Relaxed crystal structures

TiNbSe4 (P2/m), relaxed in r2SCAN+rVV10:
{"group": "P2/m", "cell": {"a": 6.098, "b": 3.511, "c": 6.181, "beta": 89.84}, "sites": [["Nb", "1a", 0, 0, 0], ["Ti", "1e", 0.5, 0.5, 0], ["Se", "2m", 0.3379, 0, 0.7465], ["Se", "2n", 0.1708, 0.5, 0.2595]]}

HfNbSe4 (R3m), relaxed in r2SCAN+rVV10:
{"group": "R3m", "cell": {"a": 3.605, "c": 38.011}, "sites": [["Hf", "3a", 0, 0, 0], ["Nb", "3a", 0, 0, 0.1658], ["Se", "3a", 0, 0, 0.7093], ["Se", "3a", 0, 0, 0.2907], ["Se", "3a", 0, 0, 0.4564], ["Se", "3a", 0, 0, 0.5422]]}

HfTiSe4 (P2/m), relaxed in r2SCAN+rVV10:
{"group": "P2/m", "cell": {"a": 6.335, "b": 3.657, "c": 6.129, "beta": 89.96}, "sites": [["Hf", "1a", 0, 0, 0], ["Ti", "1e", 0.5, 0.5, 0], ["Se", "2m", 0.3429, 0, 0.7528], ["Se", "2n", 0.1759, 0.5, 0.2543]]}

HfTiSe4 (P-3m1), relaxed in r2SCAN+rVV10:
{"group": "P-3m1", "cell": {"a": 3.659, "c": 12.256}, "sites": [["Hf", "1a", 0, 0, 0], ["Ti", "1b", 0, 0, 0.5], ["Se", "2d", "1/3", "2/3", 0.1304], ["Se", "2d", "1/3", "2/3", 0.6202]]}

PaHfSe4 (P2/m), relaxed in r2SCAN:
{"group": "P2/m", "cell": {"a": 6.953, "b": 3.916, "c": 6.461, "beta": 88.61}, "sites": [["Hf", "1a", 0, 0, 0], ["Pa", "1e", 0.5, 0.5, 0], ["Se", "2m", 0.3136, 0, 0.7555], ["Se", "2n", 0.1505, 0.5, 0.2358]]}

NbReSe4 (Cm), relaxed in r2SCAN+rVV10:
{"group": "Cm", "cell": {"a": 13.889, "b": 3.335, "c": 5.972, "beta": 111.43}, "sites": [["Re", "2a", 0.007, 0, 0.9504], ["Nb", "2a", 0.4939, 0, 0.5547], ["Se", "2a", 0.6431, 0, 0.9623], ["Se", "2a", 0.8555, 0, 0.5538], ["Se", "2a", 0.1093, 0, 0.4152], ["Se", "2a", 0.3942, 0, 0.0748]]}

HfIrSe4 (P2/m), relaxed in r2SCAN:
{"group": "P2/m", "cell": {"a": 5.958, "b": 3.718, "c": 6.388, "beta": 91.9}, "sites": [["Hf", "1a", 0, 0, 0], ["Ir", "1e", 0.5, 0.5, 0], ["Se", "2m", 0.3543, 0, 0.7654], ["Se", "2n", 0.176, 0.5, 0.2527]]}

TiNbSe4 (R3m), relaxed in r2SCAN+rVV10:
{"group": "R3m", "cell": {"a": 3.502, "c": 37.657}, "sites": [["Ti", "3a", 0, 0, 0], ["Nb", "3a", 0, 0, 0.1657], ["Se", "3a", 0, 0, 0.7075], ["Se", "3a", 0, 0, 0.2924], ["Se", "3a", 0, 0, 0.4551], ["Se", "3a", 0, 0, 0.5432]]}

ScNbSe4 (P2/m), relaxed in r2SCAN:
{"group": "P2/m", "cell": {"a": 6.465, "b": 3.661, "c": 6.265, "beta": 89.8}, "sites": [["Nb", "1a", 0, 0, 0], ["Sc", "1e", 0.5, 0.5, 0], ["Se", "2m", 0.3191, 0, 0.7531], ["Se", "2n", 0.1584, 0.5, 0.2484]]}

NbMoSe4 (Pm), relaxed in r2SCAN+rVV10:
{"group": "Pm", "cell": {"a": 5.882, "b": 3.397, "c": 6.695, "beta": 107.18}, "sites": [["Nb", "1a", 0, 0, 0], ["Mo", "1b", 0.516, 0.5, 0.0004], ["Se", "1a", 0.4304, 0, 0.2536], ["Se", "1a", 0.2604, 0, 0.7473], ["Se", "1b", 0.9274, 0.5, 0.2645], ["Se", "1b", 0.7499, 0.5, 0.7371]]}

ScHfSe4 (P2/m), relaxed in r2SCAN+rVV10:
{"group": "P2/m", "cell": {"a": 6.537, "b": 3.763, "c": 6.018, "beta": 89.94}, "sites": [["Hf", "1a", 0, 0, 0], ["Sc", "1e", 0.5, 0.5, 0], ["Se", "2m", 0.3294, 0, 0.7448], ["Se", "2n", 0.1632, 0.5, 0.2575]]}

PaIrSe4 (P2/m), relaxed in r2SCAN:
{"group": "P2/m", "cell": {"a": 6.016, "b": 3.934, "c": 6.554, "beta": 92.88}, "sites": [["Pa", "1a", 0, 0, 0], ["Ir", "1e", 0.5, 0.5, 0], ["Se", "2m", 0.3664, 0, 0.7713], ["Se", "2n", 0.19, 0.5, 0.2549]]}

PtPaSe4 (P2/m), relaxed in r2SCAN+rVV10:
{"group": "P2/m", "cell": {"a": 6.013, "b": 3.932, "c": 6.28, "beta": 96.07}, "sites": [["Pa", "1a", 0, 0, 0], ["Pt", "1e", 0.5, 0.5, 0], ["Se", "2m", 0.3548, 0, 0.7582], ["Se", "2n", 0.1789, 0.5, 0.2789]]}

PaOsSe4 (P2/m), relaxed in r2SCAN+rVV10:
{"group": "P2/m", "cell": {"a": 6.078, "b": 3.899, "c": 6.082, "beta": 92.05}, "sites": [["Pa", "1a", 0, 0, 0], ["Os", "1e", 0.5, 0.5, 0], ["Se", "2m", 0.3678, 0, 0.758], ["Se", "2n", 0.1861, 0.5, 0.2743]]}
